Relaxed surfaces of LaBN2 (R-3c)

Miller indices refer to the conventional cell with roughly a = 12.2 Å, c = 7.1 Å. A slab's termination, or an adsorbate's site, needn't be the most stable one. Unless it was free, the lattice is the bulk crystal's, which may come from another functional.

A (10-11) slab (12 B, 12 La and 24 N atoms), relaxed in r2SCAN:
48
Lattice="7.4771 0 0 -2.5815 7.0174 0 0 0 27.4372" pbc="T T F"
N 1.849 5.176 8.259
B 3.122 5.72 8.696
N 4.291 4.858 8.815
La 5.193 2.681 9.125
N 5.703 0.107 9.23
La 1.409 3.251 9.195
B -1.976 5.396 9.412
N -0.789 4.504 9.617
La 0.614 6.621 9.573
B 6.907 0.534 9.926
N -1.893 6.793 9.881
N 3.28 2.063 10.644
N -0.601 1.773 10.74
B 3.217 3.294 11.469
N 1.981 4.089 11.473
La -0.523 4.015 12.052
La 1.183 0.709 12.197
B 1.984 5.371 12.202
N 0.774 6.22 12.188
N 4.391 3.683 12.271
La 4.941 1.183 12.472
B 4.361 4.999 12.928
N 3.16 5.835 12.938
N -1.911 5.494 13.627
N -0.404 1.906 13.811
N 2.003 1.566 14.499
B 0.802 2.401 14.509
La 0.222 6.218 14.965
N 4.389 1.18 15.249
B 3.179 2.03 15.235
N 0.772 3.718 15.166
La 3.979 6.691 15.24
La 5.686 3.385 15.385
N 3.182 3.312 15.965
B 1.946 4.106 15.968
N -1.713 5.627 16.698
N 1.883 5.338 16.793
B -1.744 6.867 17.512
N 7.056 0.607 17.556
N 5.952 2.897 17.82
La 4.549 0.779 17.865
B -0.339 2.004 18.025
N 2.042 0.276 18.207
La 3.753 4.149 18.242
La -0.03 4.72 18.312
N 0.872 2.542 18.622
B 2.041 1.68 18.742
N 3.314 2.224 19.178

A (01-12) slab (18 B, 18 La and 36 N atoms), relaxed in r2SCAN:
72
Lattice="7.4771 0 0 0 12.2645 0 0 0 25.5612" pbc="T T F"
La 3.403 2.602 8.06
La 7.142 3.53 8.06
N 5.652 1.662 8.548
N 1.913 4.47 8.548
B 6.855 0.816 8.875
B 3.117 5.316 8.875
N 0.689 1.555 9.047
N 4.428 4.578 9.047
N 3.042 6.743 9.075
N 6.781 11.654 9.075
La 0.685 6.991 9.361
B 4.219 7.553 9.433
B 0.48 10.844 9.433
La 4.423 11.406 9.361
N 4.173 9.008 9.609
N 0.435 9.388 9.609
B 1.788 0.739 9.659
B 5.526 5.393 9.659
N 5.499 6.823 9.774
N 1.76 11.573 9.774
N 2.985 1.511 10.125
N 6.723 4.621 10.125
La 5.085 2.799 10.991
La 1.347 3.333 10.991
La 6.048 8.929 11.195
La 2.31 9.468 11.195
N 0.781 7.495 11.875
N 4.52 10.902 11.875
N 5.671 0.821 12.429
N 1.933 5.311 12.429
B 1.985 6.794 12.36
B 5.724 11.603 12.36
La 3.16 0.499 12.781
B 6.899 1.512 12.781
N 6.899 2.996 12.781
N 3.16 3.136 12.781
B 3.16 4.62 12.781
La 6.899 5.633 12.781
N 3.16 7.548 12.781
N 6.899 10.849 12.781
N 0.649 0.821 13.132
N 4.387 5.311 13.132
B 4.335 6.794 13.201
B 0.596 11.603 13.201
N 5.539 7.495 13.687
N 1.8 10.902 13.687
La 0.272 8.929 14.367
La 4.01 9.468 14.367
La 1.235 2.799 14.57
La 4.973 3.333 14.57
N 3.335 1.511 15.437
N 7.074 4.621 15.437
N 0.821 6.823 15.787
N 4.56 11.573 15.787
B 4.532 0.739 15.902
B 0.794 5.393 15.902
N 2.147 9.008 15.953
N 5.885 9.388 15.953
B 2.101 7.553 16.129
B 5.84 10.844 16.129
La 5.635 6.991 16.2
La 1.897 11.406 16.2
N 5.631 1.555 16.514
N 1.892 4.578 16.514
N 3.278 6.743 16.486
N 7.016 11.654 16.486
B 6.942 0.816 16.686
B 3.203 5.316 16.686
N 0.668 1.662 17.013
N 4.407 4.47 17.013
La 2.917 2.602 17.501
La 6.655 3.53 17.501

A (0001) slab (30 B, 30 La and 60 N atoms), relaxed in r2SCAN:
120
Lattice="12.2645 0 0 6.1323 10.6214 0 0 0 26.4474" pbc="T T F"
N 9.3 0.013 8.048
B 12.973 1.275 8.003
N 1.494 2.561 8.048
La 14.839 4.591 8.008
La 8.821 6.097 8.008
N 7.603 8.048 8.048
B 6.882 9.371 8.003
La 13.134 10.555 8.008
B 16.939 10.597 8.003
N 1.476 0 8.067
N 11.526 1.278 8.067
N 5.394 9.343 8.067
N 12.916 5.752 8.923
N 10.787 7.181 8.923
N 13.09 8.31 8.923
B 11.442 5.86 9.004
B 13.733 6.979 9.004
B 11.618 8.404 9.004
La 3.249 1.156 9.077
La 9.639 2.235 9.077
La 5.509 7.23 9.077
N 10.575 4.699 9.186
N 15.172 6.809 9.186
N 11.046 9.735 9.186
N 5.413 2.247 9.973
B 6.873 2.295 10.044
B 4.683 3.522 10.044
N 7.612 3.564 9.973
N 5.372 4.81 9.973
B 6.841 4.805 10.044
N 7.61 1.017 10.186
N 3.208 3.523 10.186
La 12.671 3.478 10.164
N 7.579 6.082 10.186
La 8.941 8.53 10.164
La 15.182 9.235 10.164
N 2.924 0.099 11.423
La 5.618 0.072 11.432
N 10.717 2.483 11.423
La 9.393 4.829 11.432
La 3.386 5.721 11.432
N 4.756 8.04 11.423
B 1.442 0.052 11.488
B 11.499 1.223 11.488
N 12.957 1.31 11.517
B 5.456 9.347 11.488
N 6.921 9.367 11.517
N 16.916 10.566 11.517
N 13.68 4.511 12.569
N 11.489 5.81 12.629
B 12.965 5.802 12.6
N 13.753 7.045 12.629
N 9.331 7.14 12.569
B 10.807 7.113 12.6
B 13.022 8.327 12.6
N 11.552 8.388 12.629
N 13.782 9.592 12.569
La 8.904 1.211 12.657
La 2.729 2.304 12.657
La 6.763 7.106 12.657
N 6.845 2.234 13.819
B 5.375 2.294 13.848
B 7.59 3.508 13.848
La 11.633 3.516 13.79
N 4.644 3.577 13.819
B 5.431 4.819 13.848
N 6.908 4.811 13.819
La 15.668 8.317 13.79
La 9.492 9.41 13.79
N 4.614 1.029 13.879
N 9.066 3.482 13.879
N 4.716 6.11 13.879
N 1.48 0.056 14.93
N 11.476 1.254 14.93
N 5.44 9.311 14.93
B 12.941 1.274 14.96
N 13.641 2.582 15.024
La 15.011 4.901 15.016
La 9.003 5.792 15.016
N 7.68 8.138 15.024
B 6.898 9.399 14.96
La 12.779 10.549 15.016
N 15.473 10.523 15.024
B 16.955 10.57 14.96
La 3.215 1.387 16.283
La 9.456 2.091 16.283
N 10.818 4.539 16.262
La 5.726 7.144 16.283
N 15.189 7.099 16.262
N 10.787 9.605 16.262
B 11.556 5.817 16.403
B 13.714 7.1 16.403
B 11.524 8.327 16.403
N 13.025 5.812 16.474
N 10.785 7.057 16.474
N 12.984 8.374 16.474
N 7.351 0.886 17.262
N 3.224 3.812 17.262
N 7.822 5.923 17.262
B 6.779 2.218 17.444
La 12.888 3.391 17.37
B 4.664 3.642 17.444
B 6.955 4.762 17.444
La 8.758 8.386 17.37
La 15.148 9.465 17.37
N 5.307 2.311 17.524
N 7.609 3.44 17.524
N 5.48 4.87 17.524
B 1.458 0.024 18.445
N 10.788 0 18.381
La 5.263 0.066 18.44
N 0.738 1.278 18.381
B 11.515 1.251 18.445
N 10.794 2.574 18.399
La 9.576 4.525 18.44
La 3.558 6.031 18.44
N 16.903 8.061 18.399
B 5.424 9.347 18.445
N 6.87 9.343 18.381
N 9.097 10.608 18.399

A (02-21) slab (18 B, 18 La and 36 N atoms), relaxed in r2SCAN:
72
Lattice="8.5563 0 0 -0.2336 8.5532 0 0 0 28.3954" pbc="T T F"
N 7.278 0.478 8.09
B 7.821 8.007 8.456
La 3.009 7.497 8.656
B 6.016 0.015 8.776
N 4.881 0.901 8.845
N 8.249 6.859 8.994
La 3.135 2.822 9.06
La 6.897 2.783 9.147
N 3.194 5.241 9.095
N 0.702 3.098 9.264
N 5.768 7.33 9.605
B 6.981 6.465 9.786
N 1.841 0.961 10.074
B 0.718 1.902 10.094
La 0.985 5.218 10.488
N 7.035 5.337 10.708
N 8.083 1.711 10.96
La 4.545 5.5 11.047
N 2.689 7.454 11.038
N 4.925 2.978 11.081
B 1.598 8.454 11.061
La 5.034 0.457 11.408
B 8.221 0.734 12.034
N 2.758 3.936 12.047
B 3.843 2.948 12.109
N 0.544 8.335 12.095
La 7.058 3.306 12.733
N 7.209 0.752 13.098
N 3.893 1.902 13.136
B 1.716 3.875 13.078
N 0.633 4.888 13.102
La 7.373 6.766 13.218
N 4.842 7.108 13.296
La 2.287 7.119 13.512
B 2.797 1.826 14.111
N 1.722 2.836 14.129
N 5.9 4.998 14.266
B 4.825 6.007 14.285
La 5.335 0.714 14.883
N 2.78 0.725 15.099
La 0.249 1.067 15.177
N 6.989 2.945 15.294
B 5.906 3.958 15.317
N 3.729 5.932 15.259
N 0.413 7.081 15.297
La 0.564 4.527 15.662
N 4.865 3.897 16.348
B 3.78 4.886 16.287
N 6.845 8.051 16.3
B 7.957 7.099 16.361
La 2.588 7.376 16.987
La 3.077 2.333 17.349
N 2.698 4.855 17.314
B 5.791 7.932 17.335
N 4.933 0.379 17.358
N 8.096 6.122 17.435
N 0.587 2.496 17.688
La 6.637 2.615 17.908
B 6.904 5.931 18.301
N 5.781 6.872 18.322
B 0.641 1.368 18.609
N 1.854 0.503 18.79
N 6.92 4.735 19.131
La 0.725 5.05 19.248
N 4.428 2.592 19.3
La 4.487 5.011 19.336
N 7.93 0.974 19.402
N 2.741 6.932 19.551
B 1.606 7.819 19.619
La 4.613 0.336 19.739
B 8.124 8.379 19.94
N 0.345 7.355 20.305
